Relaxed structures from a DFT study of C2H4 adsorbed on bare α-quartz SiO2(0001), closed by siloxane bridges

They can include metastable forms and reference structures, such as a clean host or a free molecule. Learned potentials proposed many of the starting structures, and made any amorphous part.

A slab (C2H18O77Si35), relaxed in r2SCAN+rVV10 with the first 56 atoms held:
132
Lattice="12.8783 0 0 -6.4392 11.153 0 0 0 29" pbc="T T F"
O 4.898 0.035 5
H 0.004 0.703 5.009
O 0.299 1.628 5
H 8.283 2.296 5.009
O 8.578 3.221 5
H 3.683 3.89 5.009
O 3.978 4.815 5
H -0.916 5.483 5.009
O -0.621 6.408 5
H 7.363 7.076 5.009
O 7.658 8.001 5
H 2.764 8.669 5.009
O 3.058 9.595 5
H -1.836 10.263 5.009
H 6.634 0.006 5.192
H 2.035 1.599 5.192
H 10.314 3.192 5.192
H 5.714 4.786 5.192
H 1.115 6.379 5.192
H -3.485 7.972 5.192
H 4.794 9.565 5.192
O 7.541 0.274 5.441
O 2.942 1.867 5.441
O -1.658 3.46 5.441
O 6.621 5.053 5.441
O 2.022 6.647 5.441
O -2.578 8.24 5.441
O 5.701 9.833 5.441
Si 4.106 0.968 6.098
Si -0.493 2.562 6.098
Si 7.786 4.155 6.098
Si 3.187 5.748 6.098
Si -1.413 7.341 6.098
Si 6.866 8.935 6.098
Si 2.267 10.528 6.098
O 9.677 0.513 6.697
O 5.077 2.107 6.697
O 0.478 3.7 6.697
O 8.757 5.293 6.697
O 4.157 6.887 6.697
O -0.442 8.48 6.697
O -5.042 10.073 6.697
O -0.869 1.538 7.291
O 7.41 3.131 7.291
O 2.81 4.724 7.291
O -1.789 6.317 7.291
O 6.49 7.911 7.291
O 1.891 9.504 7.291
O -2.709 11.097 7.291
Si 10.744 0.739 7.89
Si 6.144 2.333 7.89
Si 1.545 3.926 7.89
Si -3.054 5.519 7.89
Si 5.224 7.113 7.89
Si 0.625 8.706 7.89
Si -3.974 10.299 7.89
O 6.542 0.88 8.458
O 1.947 2.474 8.457
O 10.222 4.066 8.457
O 5.622 5.661 8.458
O 1.032 7.254 8.452
O -3.576 8.846 8.457
O 4.706 10.44 8.457
O 10.15 1.573 9.132
O 5.554 3.168 9.134
O 0.953 4.761 9.133
O -3.644 6.354 9.134
O 4.633 7.948 9.134
O 0.035 9.54 9.135
O -4.563 11.134 9.134
Si 1.864 1.481 9.718
Si 10.138 3.073 9.719
Si 5.54 4.668 9.72
Si 0.944 6.263 9.713
Si -3.658 7.854 9.719
Si 4.621 9.448 9.719
Si 0.022 11.04 9.719
O 7.704 0.243 10.69
O 0.551 1.585 10.666
O 3.106 1.837 10.69
O 8.824 3.178 10.667
O -1.499 3.427 10.689
O 4.228 4.771 10.671
O 6.783 5.024 10.691
O -0.372 6.381 10.656
O 2.186 6.612 10.688
O 7.908 7.958 10.67
O -2.417 8.213 10.69
O 3.309 9.553 10.668
O 5.864 9.801 10.689
O -1.291 11.144 10.669
Si 7.831 0.32 12.305
Si 0.504 1.431 12.29
Si 3.229 1.91 12.305
Si 8.786 3.028 12.293
Si -1.368 3.503 12.306
Si 4.185 4.619 12.295
Si 6.909 5.097 12.306
Si -0.414 6.215 12.278
Si 2.31 6.691 12.303
Si 7.865 7.805 12.294
Si -2.289 8.284 12.305
Si 3.266 9.4 12.293
Si 5.991 9.877 12.304
Si -1.333 10.992 12.294
O 8.862 1.476 12.709
O 4.258 3.068 12.713
O -0.328 4.662 12.679
O 7.941 6.254 12.711
O 3.341 7.848 12.707
O -1.258 9.44 12.711
O -5.854 11.033 12.706
O -0.847 2.08 12.844
O 3.759 0.494 12.855
O 6.376 0.598 12.935
O 1.775 2.19 12.934
O 7.438 3.681 12.855
O 10.056 3.79 12.932
O 2.838 5.275 12.858
O 5.455 5.376 12.937
O -1.76 6.865 12.85
O 0.855 6.97 12.93
O 6.519 8.461 12.856
O -3.742 8.561 12.938
O 1.92 10.056 12.855
O 4.537 10.156 12.935
H 0.899 4.022 15.082
H -1.295 5.096 15.438
C 0.157 3.6 15.751
C -1.022 4.174 15.939
H 0.425 2.678 16.254
H -1.764 3.746 16.602

A slab (C2H18O77Si35), relaxed in r2SCAN+rVV10 with the first 56 atoms held:
132
Lattice="12.8783 0 0 -6.4392 11.153 0 0 0 29" pbc="T T F"
O 4.898 0.035 5
H 0.004 0.703 5.009
O 0.299 1.628 5
H 8.283 2.296 5.009
O 8.578 3.221 5
H 3.683 3.89 5.009
O 3.978 4.815 5
H -0.916 5.483 5.009
O -0.621 6.408 5
H 7.363 7.076 5.009
O 7.658 8.001 5
H 2.764 8.669 5.009
O 3.058 9.595 5
H -1.836 10.263 5.009
H 6.634 0.006 5.192
H 2.035 1.599 5.192
H 10.314 3.192 5.192
H 5.714 4.786 5.192
H 1.115 6.379 5.192
H -3.485 7.972 5.192
H 4.794 9.565 5.192
O 7.541 0.274 5.441
O 2.942 1.867 5.441
O -1.658 3.46 5.441
O 6.621 5.053 5.441
O 2.022 6.647 5.441
O -2.578 8.24 5.441
O 5.701 9.833 5.441
Si 4.106 0.968 6.098
Si -0.493 2.562 6.098
Si 7.786 4.155 6.098
Si 3.187 5.748 6.098
Si -1.413 7.341 6.098
Si 6.866 8.935 6.098
Si 2.267 10.528 6.098
O 9.677 0.513 6.697
O 5.077 2.107 6.697
O 0.478 3.7 6.697
O 8.757 5.293 6.697
O 4.157 6.887 6.697
O -0.442 8.48 6.697
O -5.042 10.073 6.697
O -0.869 1.538 7.291
O 7.41 3.131 7.291
O 2.81 4.724 7.291
O -1.789 6.317 7.291
O 6.49 7.911 7.291
O 1.891 9.504 7.291
O -2.709 11.097 7.291
Si 10.744 0.739 7.89
Si 6.144 2.333 7.89
Si 1.545 3.926 7.89
Si -3.054 5.519 7.89
Si 5.224 7.113 7.89
Si 0.625 8.706 7.89
Si -3.974 10.299 7.89
O 6.542 0.879 8.454
O 1.945 2.474 8.458
O 10.229 4.067 8.454
O 5.62 5.658 8.453
O 1.028 7.255 8.457
O -3.575 8.846 8.456
O 4.705 10.44 8.458
O 10.153 1.575 9.133
O 5.556 3.167 9.135
O 0.955 4.761 9.134
O -3.644 6.354 9.134
O 4.636 7.947 9.135
O 0.026 9.538 9.13
O -4.563 11.134 9.134
Si 1.864 1.481 9.72
Si 10.143 3.076 9.717
Si 5.541 4.669 9.716
Si 0.944 6.262 9.718
Si -3.655 7.854 9.718
Si 4.624 9.448 9.72
Si 0.018 11.038 9.714
O 7.703 0.23 10.682
O 0.552 1.586 10.67
O 3.107 1.838 10.691
O 8.83 3.194 10.663
O -1.491 3.426 10.688
O 4.23 4.771 10.668
O 6.785 5.033 10.682
O -0.368 6.368 10.668
O 2.188 6.615 10.689
O 7.911 7.96 10.668
O -2.412 8.21 10.688
O 3.312 9.552 10.67
O 5.868 9.803 10.69
O -1.294 11.148 10.665
Si 7.837 0.318 12.296
Si 0.509 1.434 12.295
Si 3.234 1.913 12.306
Si 8.789 3.026 12.288
Si -1.367 3.505 12.303
Si 4.189 4.62 12.293
Si 6.914 5.1 12.297
Si -0.411 6.214 12.292
Si 2.314 6.692 12.304
Si 7.87 7.807 12.293
Si -2.284 8.287 12.303
Si 3.269 9.4 12.296
Si 5.994 9.878 12.305
Si -1.328 10.996 12.29
O 8.88 1.47 12.672
O 4.266 3.069 12.712
O -0.336 4.662 12.707
O 7.946 6.255 12.707
O 3.345 7.848 12.709
O -1.252 9.444 12.705
O -5.854 11.036 12.709
O 7.438 3.681 12.842
O 3.766 0.498 12.857
O 6.383 0.603 12.925
O -0.837 2.091 12.857
O 1.78 2.191 12.936
O 10.057 3.788 12.931
O 2.843 5.276 12.856
O 5.462 5.378 12.932
O -1.757 6.871 12.855
O 0.86 6.971 12.934
O 6.523 8.462 12.855
O -3.738 8.566 12.934
O 1.922 10.056 12.856
O 4.541 10.156 12.937
H 6.612 2.456 15.211
H 8.646 3.791 15.607
C 7.451 2.062 15.774
C 8.546 2.778 15.983
H 7.354 1.05 16.15
H 9.388 2.382 16.537

A slab (C2H18O77Si35), relaxed in r2SCAN+rVV10 with the first 56 atoms held:
132
Lattice="12.8783 0 0 -6.4392 11.153 0 0 0 29" pbc="T T F"
O 4.898 0.035 5
H 0.004 0.703 5.009
O 0.299 1.628 5
H 8.283 2.296 5.009
O 8.578 3.221 5
H 3.683 3.89 5.009
O 3.978 4.815 5
H -0.916 5.483 5.009
O -0.621 6.408 5
H 7.363 7.076 5.009
O 7.658 8.001 5
H 2.764 8.669 5.009
O 3.058 9.595 5
H -1.836 10.263 5.009
H 6.634 0.006 5.192
H 2.035 1.599 5.192
H 10.314 3.192 5.192
H 5.714 4.786 5.192
H 1.115 6.379 5.192
H -3.485 7.972 5.192
H 4.794 9.565 5.192
O 7.541 0.274 5.441
O 2.942 1.867 5.441
O -1.658 3.46 5.441
O 6.621 5.053 5.441
O 2.022 6.647 5.441
O -2.578 8.24 5.441
O 5.701 9.833 5.441
Si 4.106 0.968 6.098
Si -0.493 2.562 6.098
Si 7.786 4.155 6.098
Si 3.187 5.748 6.098
Si -1.413 7.341 6.098
Si 6.866 8.935 6.098
Si 2.267 10.528 6.098
O 9.677 0.513 6.697
O 5.077 2.107 6.697
O 0.478 3.7 6.697
O 8.757 5.293 6.697
O 4.157 6.887 6.697
O -0.442 8.48 6.697
O -5.042 10.073 6.697
O -0.869 1.538 7.291
O 7.41 3.131 7.291
O 2.81 4.724 7.291
O -1.789 6.317 7.291
O 6.49 7.911 7.291
O 1.891 9.504 7.291
O -2.709 11.097 7.291
Si 10.744 0.739 7.89
Si 6.144 2.333 7.89
Si 1.545 3.926 7.89
Si -3.054 5.519 7.89
Si 5.224 7.113 7.89
Si 0.625 8.706 7.89
Si -3.974 10.299 7.89
O 6.543 0.881 8.458
O 1.946 2.474 8.459
O 10.221 4.064 8.453
O 5.623 5.661 8.459
O 1.029 7.254 8.455
O -3.576 8.846 8.457
O 4.709 10.441 8.458
O 10.144 1.571 9.13
O 5.555 3.168 9.134
O 0.953 4.762 9.133
O -3.642 6.354 9.135
O 4.635 7.949 9.134
O 0.035 9.541 9.134
O -4.562 11.135 9.135
Si 1.865 1.482 9.72
Si 10.135 3.071 9.713
Si 5.542 4.668 9.72
Si 0.943 6.262 9.717
Si -3.656 7.854 9.719
Si 4.624 9.449 9.719
Si 0.023 11.041 9.719
O 7.706 0.244 10.689
O 0.554 1.586 10.671
O 3.108 1.837 10.692
O 8.826 3.181 10.666
O -1.495 3.417 10.678
O 4.23 4.771 10.671
O 6.785 5.024 10.691
O -0.369 6.376 10.664
O 2.19 6.611 10.686
O 7.91 7.958 10.669
O -2.414 8.213 10.69
O 3.312 9.556 10.668
O 5.868 9.803 10.69
O -1.289 11.146 10.67
Si 7.833 0.32 12.304
Si 0.51 1.433 12.296
Si 3.234 1.911 12.307
Si 8.789 3.029 12.291
Si -1.364 3.503 12.29
Si 4.188 4.62 12.296
Si 6.912 5.099 12.306
Si -0.409 6.217 12.29
Si 2.314 6.693 12.302
Si 7.868 7.807 12.294
Si -2.286 8.283 12.305
Si 3.269 9.401 12.293
Si 5.993 9.878 12.306
Si -1.33 10.992 12.295
O 8.865 1.477 12.706
O 4.263 3.07 12.713
O -0.327 4.658 12.678
O 7.944 6.255 12.71
O 3.347 7.848 12.704
O -1.255 9.44 12.71
O -5.854 11.035 12.711
O 3.763 0.495 12.857
O 6.38 0.598 12.935
O -0.836 2.091 12.855
O 1.78 2.192 12.939
O 7.444 3.684 12.857
O 10.063 3.788 12.926
O 2.841 5.277 12.857
O 5.459 5.378 12.937
O -1.76 6.864 12.851
O 0.86 6.978 12.926
O 6.522 8.462 12.856
O -3.739 8.564 12.936
O 1.923 10.057 12.855
O 4.54 10.159 12.935
H 0.927 4.327 14.983
H -1.465 4.891 15.271
C 0.574 4.919 15.82
C -0.707 5.223 15.972
H 1.322 5.255 16.53
H -1.054 5.817 16.809
